Relaxed structures from a DFT study of the gas-phase oxidative addition Rh(CH2CHCH2)(CO) + HI → RhH(CH2CHCH2)I(CO)

They can include metastable forms and fragments. Learned potentials proposed many of the starting structures.

A free molecule (4 C, 6 H, 1 I, 1 O and 1 Rh atoms, singlet), relaxed in ωB97X-D3(BJ):
13
pbc="F F F"
Rh 0.661 0.359 0.199
C -0.384 -1.372 -0.536
H -0.202 -2.096 0.27
H -0.227 -1.758 -1.546
C -1.319 -0.326 -0.331
H -1.758 0.171 -1.204
C -1.379 0.318 0.92
H -1.222 -0.258 1.841
H -1.948 1.243 1.036
C 2.438 0.099 -0.456
O 3.49 -0.028 -0.862
H 0.533 1.249 -0.993
I 1.318 2.398 1.662

The reactants' complex (4 C, 6 H, 1 I, 1 O and 1 Rh atoms, singlet), relaxed in ωB97X-D3(BJ):
13
pbc="F F F"
Rh -0.493 -0.035 0.31
C 1.673 -0.175 0.467
H 2.184 -0.992 0.985
H 1.932 0.836 0.808
C 1.246 -0.369 -0.866
H 1.317 -1.364 -1.319
C 0.434 0.626 -1.473
H -0.012 0.413 -2.449
H 0.638 1.686 -1.279
C -2.247 0.169 -0.308
O -3.31 0.28 -0.723
I -0.886 -0.618 2.798
H -2.474 -0.457 3.05
